Relaxed surfaces of NbNi3 (I4/mmm)

Miller indices refer to the conventional cell with roughly a = 3.6 Å, c = 7.4 Å. A slab's termination, or an adsorbate's site, needn't be the most stable one. Unless it was free, the lattice is the bulk crystal's, which may come from another functional.

A (112) slab (5 Nb and 15 Ni atoms), relaxed in r2SCAN:
20
Lattice="4.5001 0 0 0 5.0995 0 0 0 23.1839" pbc="T T F"
Ni 1.47 0 7.396
Nb 1.453 2.55 7.441
Ni 3.715 1.223 7.456
Ni 3.715 3.877 7.456
Nb 0.023 0 9.462
Ni 2.24 1.284 9.509
Ni 0.005 2.55 9.467
Ni 2.24 3.816 9.509
Ni 3.055 0 11.592
Ni 0.805 1.27 11.592
Nb 3.055 2.55 11.592
Ni 0.805 3.829 11.592
Nb 1.588 0 13.721
Ni 3.871 1.284 13.675
Ni 1.606 2.55 13.717
Ni 3.871 3.816 13.675
Ni 2.395 1.223 15.728
Nb 0.158 2.55 15.743
Ni 2.395 3.877 15.728
Ni 0.141 0 15.788

A (112) slab with H added as an adsorbate (1 H, 10 Nb and 30 Ni atoms), relaxed in r2SCAN with the first 24 atoms held:
41
Lattice="4.5001 5.0995 0 -4.5001 5.0995 0 0 0 23.1839" pbc="T T F"
Ni -3.03 5.099 6.146
Ni 1.47 5.099 6.146
Ni -0.785 1.223 6.206
Nb 1.453 2.55 6.191
Ni -0.785 3.877 6.206
Ni -0.785 6.322 6.206
Nb 1.453 7.649 6.191
Ni -0.785 8.976 6.206
Ni 0.005 2.55 8.217
Nb -4.477 5.099 8.212
Nb 0.023 5.099 8.212
Ni 0.005 7.649 8.217
Ni -2.26 3.816 8.259
Ni 2.24 3.816 8.259
Ni -2.26 6.383 8.259
Ni 2.24 6.383 8.259
Ni 0.805 1.27 10.342
Nb -1.445 2.55 10.342
Ni 0.805 3.829 10.342
Ni -1.445 5.099 10.342
Ni 3.055 5.099 10.342
Ni 0.805 6.37 10.342
Nb -1.445 7.649 10.342
Ni 0.805 8.929 10.342
Ni -0.639 1.288 12.437
Ni -0.639 3.811 12.437
Ni -0.633 6.384 12.425
Ni 1.586 7.649 12.447
Ni -0.633 8.914 12.425
Ni 1.616 2.55 12.455
Nb -2.914 5.101 12.479
Nb 1.586 5.097 12.479
Nb 0.184 2.55 14.509
Ni -2.109 3.854 14.509
Ni 2.413 3.879 14.478
Ni -4.351 5.101 14.522
Ni 0.149 5.098 14.522
Ni -2.087 6.32 14.478
Ni 2.391 6.345 14.509
Nb 0.17 7.649 14.5
H -1.635 2.55 15.51

A (112) slab with H added as an adsorbate (1 H, 10 Nb and 30 Ni atoms), relaxed in r2SCAN with the first 24 atoms held:
41
Lattice="4.5001 5.0995 0 -4.5001 5.0995 0 0 0 23.1839" pbc="T T F"
Ni -3.03 5.099 6.146
Ni 1.47 5.099 6.146
Ni -0.785 1.223 6.206
Nb 1.453 2.55 6.191
Ni -0.785 3.877 6.206
Ni -0.785 6.322 6.206
Nb 1.453 7.649 6.191
Ni -0.785 8.976 6.206
Ni 0.005 2.55 8.217
Nb -4.477 5.099 8.212
Nb 0.023 5.099 8.212
Ni 0.005 7.649 8.217
Ni -2.26 3.816 8.259
Ni 2.24 3.816 8.259
Ni -2.26 6.383 8.259
Ni 2.24 6.383 8.259
Ni 0.805 1.27 10.342
Nb -1.445 2.55 10.342
Ni 0.805 3.829 10.342
Ni -1.445 5.099 10.342
Ni 3.055 5.099 10.342
Ni 0.805 6.37 10.342
Nb -1.445 7.649 10.342
Ni 0.805 8.929 10.342
Ni -0.623 1.284 12.431
Ni -0.629 3.818 12.436
Nb -2.912 5.099 12.442
Ni -0.629 6.381 12.436
Ni -0.623 8.915 12.431
Ni 1.607 2.545 12.476
Nb 1.596 5.099 12.471
Ni 1.607 7.654 12.476
Nb 0.141 2.576 14.486
Ni -2.106 3.878 14.497
Ni 2.401 3.873 14.487
Ni 0.16 5.099 14.541
Ni -2.106 6.321 14.497
Ni 2.401 6.326 14.487
Nb 0.141 7.623 14.486
Ni -4.358 5.099 14.551
H -2.913 5.099 15.407

A (112) slab with H added as an adsorbate (1 H, 10 Nb and 30 Ni atoms), relaxed in r2SCAN with the first 24 atoms held:
41
Lattice="4.5001 5.0995 0 -4.5001 5.0995 0 0 0 23.1839" pbc="T T F"
Ni -3.03 5.099 6.146
Ni 1.47 5.099 6.146
Ni -0.785 1.223 6.206
Nb 1.453 2.55 6.191
Ni -0.785 3.876 6.206
Ni -0.785 6.322 6.206
Nb 1.453 7.649 6.191
Ni -0.785 8.976 6.206
Ni 0.005 2.55 8.217
Nb -4.477 5.099 8.212
Nb 0.023 5.099 8.212
Ni 0.005 7.649 8.217
Ni -2.26 3.816 8.259
Ni 2.24 3.816 8.259
Ni -2.26 6.383 8.259
Ni 2.24 6.383 8.259
Ni 0.805 1.27 10.342
Nb -1.445 2.55 10.342
Ni 0.805 3.829 10.342
Ni -1.445 5.099 10.342
Ni 3.055 5.099 10.342
Ni 0.805 6.37 10.342
Nb -1.445 7.649 10.342
Ni 0.805 8.929 10.342
Ni -0.632 1.293 12.423
Ni -0.629 3.817 12.441
Ni -0.635 6.388 12.431
Ni -0.635 8.916 12.419
Ni 1.611 2.539 12.477
Nb -2.918 5.098 12.469
Nb 1.583 5.096 12.473
Ni 1.611 7.651 12.461
Nb 0.168 2.56 14.502
Ni -2.128 3.872 14.479
Ni 2.384 3.893 14.48
Ni -4.374 5.097 14.525
Ni 2.408 6.339 14.468
Ni -2.121 6.35 14.531
Nb 0.158 7.668 14.491
Ni 0.126 5.098 14.58
H -0.796 6.181 15.557

A (112) slab with N added as an adsorbate (1 N, 10 Nb and 30 Ni atoms), relaxed in r2SCAN with the first 24 atoms held:
41
Lattice="4.5001 5.0995 0 -4.5001 5.0995 0 0 0 23.1839" pbc="T T F"
Ni -3.03 5.099 6.146
Ni 1.47 5.099 6.146
Ni -0.785 1.223 6.206
Nb 1.453 2.55 6.191
Ni -0.785 3.876 6.206
Ni -0.785 6.322 6.206
Nb 1.453 7.649 6.191
Ni -0.785 8.976 6.206
Ni 0.005 2.55 8.217
Nb -4.477 5.099 8.212
Nb 0.023 5.099 8.212
Ni 0.005 7.649 8.217
Ni -2.26 3.816 8.259
Ni 2.24 3.816 8.259
Ni -2.26 6.383 8.259
Ni 2.24 6.383 8.259
Ni 0.805 1.27 10.342
Nb -1.445 2.55 10.342
Ni 0.805 3.829 10.342
Ni -1.445 5.099 10.342
Ni 3.055 5.099 10.342
Ni 0.805 6.37 10.342
Nb -1.445 7.649 10.342
Ni 0.805 8.929 10.342
Ni -0.631 1.301 12.432
Ni -0.656 3.827 12.384
Ni -0.658 6.388 12.447
Ni -0.627 8.928 12.441
Ni 1.611 2.541 12.46
Nb -2.915 5.095 12.461
Nb 1.583 5.098 12.455
Ni 1.607 7.65 12.456
Ni 2.393 3.891 14.448
Ni -2.076 3.815 14.452
Ni 0.139 5.135 14.517
Ni 2.373 6.336 14.461
Nb 0.161 7.636 14.486
Nb 0.194 2.626 14.6
Ni -4.377 5.02 14.619
Ni -2.05 6.283 14.594
N 0.93 1.205 15.614

A (112) slab with N added as an adsorbate (1 N, 10 Nb and 30 Ni atoms), relaxed in r2SCAN with the first 24 atoms held:
41
Lattice="4.5001 5.0995 0 -4.5001 5.0995 0 0 0 23.1839" pbc="T T F"
Ni -3.03 5.099 6.146
Ni 1.47 5.099 6.146
Ni -0.785 1.223 6.206
Nb 1.453 2.55 6.191
Ni -0.785 3.876 6.206
Ni -0.785 6.322 6.206
Nb 1.453 7.649 6.191
Ni -0.785 8.976 6.206
Ni 0.005 2.55 8.217
Nb -4.477 5.099 8.212
Nb 0.023 5.099 8.212
Ni 0.005 7.649 8.217
Ni -2.26 3.816 8.259
Ni 2.24 3.816 8.259
Ni -2.26 6.383 8.259
Ni 2.24 6.383 8.259
Ni 0.805 1.27 10.342
Nb -1.445 2.55 10.342
Ni 0.805 3.829 10.342
Ni -1.445 5.099 10.342
Ni 3.055 5.099 10.342
Ni 0.805 6.37 10.342
Nb -1.445 7.649 10.342
Ni 0.805 8.929 10.342
Ni -0.645 1.291 12.414
Ni -0.651 3.794 12.436
Nb 1.585 5.096 12.449
Ni -0.625 6.378 12.434
Ni -0.633 8.91 12.408
Ni 1.618 2.552 12.46
Nb -2.908 5.109 12.469
Ni 1.61 7.662 12.477
Ni 2.439 3.837 14.447
Ni 2.387 6.302 14.425
Ni -4.379 5.057 14.514
Ni -2.117 6.336 14.484
Nb 0.135 7.651 14.494
Nb 0.173 2.456 14.598
Ni -2.182 3.843 14.572
Ni 0.174 5.185 14.637
N -0.657 3.878 15.546

A (112) slab with N added as an adsorbate (1 N, 10 Nb and 30 Ni atoms), relaxed in r2SCAN with the first 24 atoms held:
41
Lattice="4.5001 5.0995 0 -4.5001 5.0995 0 0 0 23.1839" pbc="T T F"
Ni -3.03 5.099 6.146
Ni 1.47 5.099 6.146
Ni -0.785 1.223 6.206
Nb 1.453 2.55 6.191
Ni -0.785 3.877 6.206
Ni -0.785 6.322 6.206
Nb 1.453 7.649 6.191
Ni -0.785 8.976 6.206
Ni 0.005 2.55 8.217
Nb -4.477 5.099 8.212
Nb 0.023 5.099 8.212
Ni 0.005 7.649 8.217
Ni -2.26 3.816 8.259
Ni 2.24 3.816 8.259
Ni -2.26 6.383 8.259
Ni 2.24 6.383 8.259
Ni 0.805 1.27 10.342
Nb -1.445 2.55 10.342
Ni 0.805 3.829 10.342
Ni -1.445 5.099 10.342
Ni 3.055 5.099 10.342
Ni 0.805 6.37 10.342
Nb -1.445 7.649 10.342
Ni 0.805 8.929 10.342
Ni -0.644 1.262 12.429
Ni 1.583 2.55 12.445
Ni -0.644 3.838 12.429
Nb -2.918 5.126 12.439
Nb 1.583 5.073 12.439
Ni -0.615 6.409 12.451
Ni 1.627 7.649 12.493
Ni -0.615 8.89 12.451
Ni 2.391 3.745 14.446
Ni -2.109 6.454 14.446
Nb -0.073 2.55 14.543
Ni -2.058 4.187 14.542
Ni -4.336 5.085 14.493
Ni 0.164 5.114 14.493
Ni 2.442 6.012 14.542
Nb 0.394 7.649 14.632
N -2.067 2.55 15.302
